Relaxed structures: P63/mmc MnAs(10-11) on R-3m GeSb2Te4(0001)

4 cells of MnAs(10-11) on 6 of GeSb2Te4(0001), with [1-210] along [10-10]; the film is strained by −1.2% and −2.3% in the plane and +2.0% along its normal. The learned potential PET-MAD placed the film on the substrate, for up to three pairs of terminations. DFT then relaxed up to 6 Å on each side of the interface, with the rest of the substrate held and the rest of the film rigid, and the same atoms of each slab alone.

The interface (40 As, 12 Ge, 40 Mn, 24 Sb and 48 Te atoms), relaxed in r2SCAN+rVV10:
164
Lattice="0 7.3783 0 -12.7795 0 0 0 0 53.76" pbc="T T F"
Te -12.777 2.46 6.769
Te -8.518 2.46 6.769
Te -4.258 2.46 6.769
Te -10.648 6.149 6.769
Te -6.388 6.149 6.769
Te -2.128 6.149 6.769
Sb -10.644 1.232 8.468
Sb -6.384 1.232 8.468
Sb -2.124 1.232 8.468
Sb -12.774 4.921 8.468
Sb -8.514 4.921 8.468
Sb -4.254 4.921 8.468
Te -12.778 0.002 10.478
Te -8.518 0.002 10.478
Te -4.258 0.002 10.478
Te -10.648 3.692 10.478
Te -6.388 3.692 10.478
Te -2.129 3.692 10.478
Ge -8.52 2.459 12.135
Ge -4.26 2.459 12.135
Ge 0 2.459 12.135
Ge -10.65 6.149 12.135
Ge -6.39 6.149 12.135
Ge -2.13 6.149 12.135
Te -10.65 1.23 13.824
Te -6.39 1.23 13.824
Te -2.13 1.23 13.824
Te -8.52 4.919 13.824
Te -4.26 4.919 13.824
Te 0 4.919 13.824
Sb -8.52 0 15.832
Sb -4.26 0 15.832
Sb 0 0 15.832
Sb -10.65 3.689 15.832
Sb -6.39 3.689 15.832
Sb -2.13 3.689 15.832
Te -8.52 2.459 17.532
Te -4.26 2.459 17.532
Te 0 2.459 17.532
Te -10.65 6.149 17.532
Te -6.39 6.149 17.532
Te -2.13 6.149 17.532
Te -10.65 1.23 20.488
Te -6.39 1.23 20.488
Te -2.13 1.23 20.488
Te -8.52 4.919 20.488
Te -4.26 4.919 20.488
Te 0 4.919 20.488
Sb -8.52 0 22.188
Sb -4.26 0 22.188
Sb 0 0 22.188
Sb -10.65 3.689 22.188
Sb -6.39 3.689 22.188
Sb -2.13 3.689 22.188
Te -8.52 2.459 24.196
Te -4.26 2.459 24.196
Te 0 2.459 24.196
Te -10.65 6.149 24.196
Te -6.39 6.149 24.196
Te -2.13 6.149 24.196
Ge -10.65 1.23 25.885
Ge -6.39 1.23 25.885
Ge -2.13 1.23 25.885
Ge -8.52 4.919 25.885
Ge -4.26 4.919 25.885
Ge 0 4.919 25.885
Te -8.527 0.007 27.333
Te -6.462 3.674 27.439
Te -12.722 0.003 27.478
Te -2.004 3.717 27.634
Te -10.559 3.788 27.553
Te -4.416 0.001 27.85
Sb -0.049 2.225 29.246
Sb -4.094 2.24 29.722
Sb -5.488 5.438 29.726
Sb -9.122 3.914 30.068
Sb -8.174 6.673 30.144
Sb -1.925 0.624 30.811
Te -11.556 4.254 31.613
Te -11.174 0.492 31.844
Te -6.061 2.156 31.86
Te -3.975 5.973 32.267
Te -1.786 2.716 32.655
Te -7.7 5.798 32.964
Mn -11.918 2.332 33.628
Mn -5.556 0.227 33.746
Mn -5.517 4.17 33.718
Mn -11.845 6.051 33.676
As -9.757 2.25 35
As -3.425 0.386 35.148
As -3.454 4.129 35.211
As -9.878 5.926 35.216
Mn -8.042 0.341 35.317
Mn -1.677 2.258 35.32
As -12.682 0.437 35.428
As -12.653 4.139 35.409
Mn -8.031 4.113 35.353
Mn -1.649 5.944 35.385
As -6.318 2.225 35.457
As -6.229 5.914 35.702
Mn -10.471 0.473 36.728
Mn -10.467 4.022 36.746
Mn -4.092 2.232 36.77
Mn -4.04 5.971 36.877
As -8.211 0.402 37.921
As -1.812 2.243 37.9
As -8.216 4.087 37.93
As -1.79 5.944 37.956
Mn -6.494 2.255 38.145
Mn -0.087 4.103 38.126
Mn -0.08 0.396 38.15
Mn -6.472 5.926 38.234
As -4.756 0.422 38.446
As -11.147 2.247 38.418
As -4.74 4.079 38.431
As -11.105 5.939 38.37
Mn -2.478 0.4 39.578
Mn -8.868 2.245 39.578
Mn -2.478 4.089 39.578
Mn -8.868 5.934 39.578
As -0.229 0.4 40.773
As -6.619 2.245 40.773
As -0.229 4.089 40.773
As -6.619 5.934 40.773
Mn -4.891 0.4 41.011
Mn -11.281 2.245 41.011
Mn -4.891 4.089 41.011
Mn -11.281 5.934 41.011
As -9.553 0.4 41.251
As -3.163 2.245 41.251
As -9.553 4.089 41.251
As -3.163 5.934 41.251
Mn -7.305 0.4 42.445
Mn -0.915 2.245 42.445
Mn -7.305 4.089 42.445
Mn -0.915 5.934 42.445
As -5.056 0.4 43.64
As -11.446 2.245 43.64
As -5.056 4.089 43.64
As -11.446 5.934 43.64
Mn -9.718 0.4 43.879
Mn -3.328 2.245 43.879
Mn -9.718 4.089 43.879
Mn -3.328 5.934 43.879
As -1.601 0.4 44.118
As -7.99 2.245 44.118
As -1.601 4.089 44.118
As -7.99 5.934 44.118
Mn -12.131 0.4 45.313
Mn -5.742 2.245 45.313
Mn -12.131 4.089 45.313
Mn -5.742 5.934 45.313
As -9.883 0.4 46.508
As -3.493 2.245 46.508
As -9.883 4.089 46.508
As -3.493 5.934 46.508
Mn -1.765 0.4 46.746
Mn -8.155 2.245 46.746
Mn -1.765 4.089 46.746
Mn -8.155 5.934 46.746
As -6.427 0.4 46.985
As -0.038 2.245 46.985
As -6.427 4.089 46.985
As -0.038 5.934 46.985

The strained slab of P63/mmc MnAs(10-11) alone (40 As and 40 Mn atoms), relaxed in r2SCAN+rVV10:
80
Lattice="0 7.3783 0 -12.7795 0 0 0 0 26.88" pbc="T T F"
Mn -5.39 0.345 7.274
Mn -11.78 2.19 7.274
Mn -5.39 4.035 7.274
Mn -11.78 5.879 7.274
As -3.118 0.345 8.021
As -9.508 2.19 8.021
As -3.118 4.035 8.021
As -9.508 5.879 8.021
Mn -7.931 0.345 8.491
Mn -1.541 2.19 8.491
Mn -7.931 4.035 8.491
Mn -1.541 5.879 8.491
As -12.657 0.345 8.619
As -6.267 2.19 8.619
As -12.657 4.035 8.619
As -6.267 5.879 8.619
Mn -10.338 0.345 9.735
Mn -3.949 2.19 9.735
Mn -10.338 4.034 9.735
Mn -3.949 5.879 9.735
As -8.103 0.345 11.015
As -1.713 2.19 11.015
As -8.103 4.035 11.015
As -1.713 5.879 11.015
Mn -12.725 0.345 11.225
Mn -6.336 2.19 11.225
Mn -12.725 4.035 11.225
Mn -6.336 5.879 11.225
As -4.595 0.345 11.422
As -10.985 2.19 11.422
As -4.595 4.034 11.422
As -10.985 5.879 11.422
Mn -2.367 0.346 12.604
Mn -8.757 2.19 12.604
Mn -2.367 4.035 12.604
Mn -8.757 5.879 12.604
As -0.118 0.346 13.798
As -6.508 2.19 13.798
As -0.118 4.035 13.798
As -6.508 5.879 13.798
Mn -4.78 0.346 14.037
Mn -11.17 2.19 14.037
Mn -4.78 4.035 14.037
Mn -11.17 5.879 14.037
As -9.442 0.346 14.276
As -3.052 2.19 14.276
As -9.442 4.035 14.276
As -3.052 5.879 14.276
Mn -7.194 0.346 15.471
Mn -0.804 2.19 15.471
Mn -7.194 4.035 15.471
Mn -0.804 5.879 15.471
As -4.945 0.346 16.666
As -11.335 2.19 16.666
As -4.945 4.035 16.666
As -11.335 5.879 16.666
Mn -9.607 0.346 16.905
Mn -3.217 2.19 16.905
Mn -9.607 4.035 16.905
Mn -3.217 5.879 16.905
As -1.49 0.346 17.144
As -7.879 2.19 17.144
As -1.49 4.035 17.144
As -7.879 5.879 17.144
Mn -12.02 0.346 18.339
Mn -5.631 2.19 18.339
Mn -12.02 4.035 18.339
Mn -5.631 5.879 18.339
As -9.772 0.346 19.533
As -3.382 2.19 19.533
As -9.772 4.035 19.533
As -3.382 5.879 19.533
Mn -1.654 0.346 19.772
Mn -8.044 2.19 19.772
Mn -1.654 4.035 19.772
Mn -8.044 5.879 19.772
As -6.316 0.346 20.011
As -12.706 2.19 20.011
As -6.316 4.035 20.011
As -12.706 5.879 20.011

The interface (40 As, 12 Ge, 40 Mn, 24 Sb and 48 Te atoms), relaxed in r2SCAN+rVV10:
164
Lattice="0 7.3783 0 -12.7795 0 0 0 0 53.76" pbc="T T F"
Te -12.777 2.46 6.765
Te -8.518 2.46 6.765
Te -4.258 2.46 6.765
Te -10.648 6.149 6.765
Te -6.388 6.149 6.765
Te -2.128 6.149 6.765
Sb -10.644 1.232 8.464
Sb -6.384 1.232 8.464
Sb -2.124 1.232 8.464
Sb -12.774 4.921 8.464
Sb -8.514 4.921 8.464
Sb -4.254 4.921 8.464
Te -12.778 0.002 10.474
Te -8.518 0.002 10.474
Te -4.258 0.002 10.474
Te -10.648 3.692 10.474
Te -6.388 3.692 10.474
Te -2.129 3.692 10.474
Ge -8.52 2.459 12.131
Ge -4.26 2.459 12.131
Ge 0 2.459 12.131
Ge -10.65 6.149 12.131
Ge -6.39 6.149 12.131
Ge -2.13 6.149 12.131
Te -10.65 1.23 13.819
Te -6.39 1.23 13.819
Te -2.13 1.23 13.819
Te -8.52 4.919 13.819
Te -4.26 4.919 13.819
Te 0 4.919 13.819
Sb -8.52 0 15.828
Sb -4.26 0 15.828
Sb 0 0 15.828
Sb -10.65 3.689 15.828
Sb -6.39 3.689 15.828
Sb -2.13 3.689 15.828
Te -8.52 2.459 17.528
Te -4.26 2.459 17.528
Te 0 2.459 17.528
Te -10.65 6.149 17.528
Te -6.39 6.149 17.528
Te -2.13 6.149 17.528
Te -10.65 1.23 20.483
Te -6.39 1.23 20.483
Te -2.13 1.23 20.483
Te -8.52 4.919 20.483
Te -4.26 4.919 20.483
Te 0 4.919 20.483
Sb -8.52 0 22.183
Sb -4.26 0 22.183
Sb 0 0 22.183
Sb -10.65 3.689 22.183
Sb -6.39 3.689 22.183
Sb -2.13 3.689 22.183
Te -8.52 2.459 24.192
Te -4.26 2.459 24.192
Te 0 2.459 24.192
Te -10.65 6.149 24.192
Te -6.39 6.149 24.192
Te -2.13 6.149 24.192
Ge -10.65 1.23 25.881
Ge -6.39 1.23 25.881
Ge -2.13 1.23 25.881
Ge -8.52 4.919 25.881
Ge -4.26 4.919 25.881
Ge 0 4.919 25.881
Te -10.63 3.673 27.539
Te -2.11 3.707 27.526
Te -0.019 7.36 27.509
Te -8.524 0.028 27.557
Te -4.24 0.013 27.612
Te -6.415 3.717 27.612
Sb -2.159 6.195 29.535
Sb -12.771 2.402 29.59
Sb -8.515 2.518 29.564
Sb -4.233 2.503 29.557
Sb -10.637 6.12 29.563
Sb -6.401 6.173 29.601
Te -10.711 1.136 31.324
Te -6.315 1.348 31.288
Te -2.139 1.257 31.293
Te -12.707 4.817 31.282
Te -8.549 4.966 31.317
Te -4.277 5.018 31.302
As -7.128 4.023 34.04
As -7.218 0.279 34.089
As -0.767 2.241 34.054
As -0.831 5.993 34.085
Mn -11.773 0.4 34.277
Mn -5.407 2.143 34.32
Mn -11.813 4.12 34.266
Mn -5.381 5.876 34.334
As -3.744 0.338 34.498
As -10.15 5.923 34.509
As -10.172 2.279 34.552
As -3.777 3.995 34.554
Mn -1.529 0.428 35.643
Mn -7.923 2.198 35.589
Mn -1.526 4.076 35.604
Mn -7.929 5.83 35.633
As -12.076 4.053 36.848
As -12.075 0.369 36.854
As -5.7 2.21 36.867
As -5.701 5.894 36.874
Mn -3.966 0.366 37.046
Mn -10.34 2.205 37.069
Mn -3.955 4.059 37.07
Mn -10.351 5.897 37.051
As -8.581 0.35 37.268
As -2.211 2.231 37.295
As -8.599 4.032 37.295
As -2.196 5.916 37.274
Mn -6.355 0.365 38.506
Mn -12.745 2.21 38.502
Mn -6.356 4.049 38.508
Mn -12.744 5.897 38.499
As -4.097 0.363 39.642
As -10.486 2.207 39.642
As -4.097 4.052 39.642
As -10.486 5.896 39.642
Mn -8.759 0.363 39.88
Mn -2.369 2.207 39.88
Mn -8.759 4.052 39.88
Mn -2.369 5.896 39.88
As -0.641 0.363 40.119
As -7.031 2.207 40.119
As -0.641 4.052 40.119
As -7.031 5.896 40.119
Mn -11.172 0.363 41.314
Mn -4.782 2.207 41.314
Mn -11.172 4.052 41.314
Mn -4.782 5.896 41.314
As -8.923 0.363 42.509
As -2.534 2.207 42.509
As -8.923 4.052 42.509
As -2.534 5.896 42.509
Mn -0.806 0.363 42.748
Mn -7.196 2.207 42.748
Mn -0.806 4.052 42.748
Mn -7.196 5.896 42.748
As -5.468 0.363 42.987
As -11.858 2.207 42.987
As -5.468 4.052 42.987
As -11.858 5.896 42.987
Mn -3.219 0.363 44.182
Mn -9.609 2.207 44.182
Mn -3.219 4.052 44.182
Mn -9.609 5.896 44.182
As -0.971 0.363 45.376
As -7.36 2.207 45.376
As -0.971 4.052 45.376
As -7.36 5.896 45.376
Mn -5.633 0.363 45.615
Mn -12.023 2.207 45.615
Mn -5.633 4.052 45.615
Mn -12.023 5.896 45.615
As -10.295 0.363 45.854
As -3.905 2.207 45.854
As -10.295 4.052 45.854
As -3.905 5.896 45.854
Mn -8.046 0.363 47.049
Mn -1.657 2.207 47.049
Mn -8.046 4.052 47.049
Mn -1.657 5.896 47.049

The strained slab of P63/mmc MnAs(10-11) alone (40 As and 40 Mn atoms), relaxed in r2SCAN+rVV10:
80
Lattice="0 7.3783 0 -12.7795 0 0 0 0 26.88" pbc="T T F"
As -7.121 0.292 6.997
As -0.731 2.137 6.997
As -7.121 3.981 6.997
As -0.731 5.826 6.997
Mn -11.775 0.292 7.37
As -3.761 0.292 7.45
As -10.151 2.137 7.45
Mn -5.385 2.137 7.37
Mn -11.775 3.981 7.37
As -3.761 3.981 7.45
As -10.151 5.826 7.45
Mn -5.385 5.826 7.37
Mn -1.527 0.292 8.551
Mn -7.917 2.137 8.551
Mn -1.527 3.981 8.551
Mn -7.917 5.826 8.551
As -12.1 0.292 9.861
As -5.71 2.137 9.861
As -12.1 3.982 9.861
As -5.71 5.826 9.861
Mn -3.96 0.292 9.996
Mn -10.35 2.137 9.996
Mn -3.96 3.982 9.996
Mn -10.35 5.826 9.996
As -8.588 0.292 10.23
As -2.198 2.137 10.23
As -8.588 3.981 10.23
As -2.198 5.826 10.23
Mn -6.36 0.292 11.476
Mn -12.75 2.137 11.476
Mn -6.36 3.982 11.476
Mn -12.75 5.826 11.476
As -4.105 0.292 12.604
As -10.494 2.137 12.604
As -4.105 3.982 12.604
As -10.494 5.826 12.604
Mn -8.767 0.292 12.843
Mn -2.377 2.137 12.843
Mn -8.767 3.982 12.843
Mn -2.377 5.826 12.843
As -0.649 0.292 13.082
As -7.039 2.137 13.082
As -0.649 3.982 13.082
As -7.039 5.826 13.082
Mn -11.18 0.292 14.276
Mn -4.79 2.137 14.276
Mn -11.18 3.982 14.276
Mn -4.79 5.826 14.276
As -8.932 0.292 15.471
As -2.542 2.137 15.471
As -8.932 3.982 15.471
As -2.542 5.826 15.471
Mn -0.814 0.292 15.71
Mn -7.204 2.137 15.71
Mn -0.814 3.982 15.71
Mn -7.204 5.826 15.71
As -5.476 0.292 15.949
As -11.866 2.137 15.949
As -5.476 3.982 15.949
As -11.866 5.826 15.949
Mn -3.227 0.292 17.144
Mn -9.617 2.137 17.144
Mn -3.227 3.982 17.144
Mn -9.617 5.826 17.144
As -0.979 0.292 18.339
As -7.369 2.137 18.339
As -0.979 3.982 18.339
As -7.369 5.826 18.339
Mn -5.641 0.292 18.578
Mn -12.031 2.137 18.578
Mn -5.641 3.982 18.578
Mn -12.031 5.826 18.578
As -10.303 0.292 18.817
As -3.913 2.137 18.817
As -10.303 3.982 18.817
As -3.913 5.826 18.817
Mn -8.054 0.292 20.011
Mn -1.665 2.137 20.011
Mn -8.054 3.982 20.011
Mn -1.665 5.826 20.011
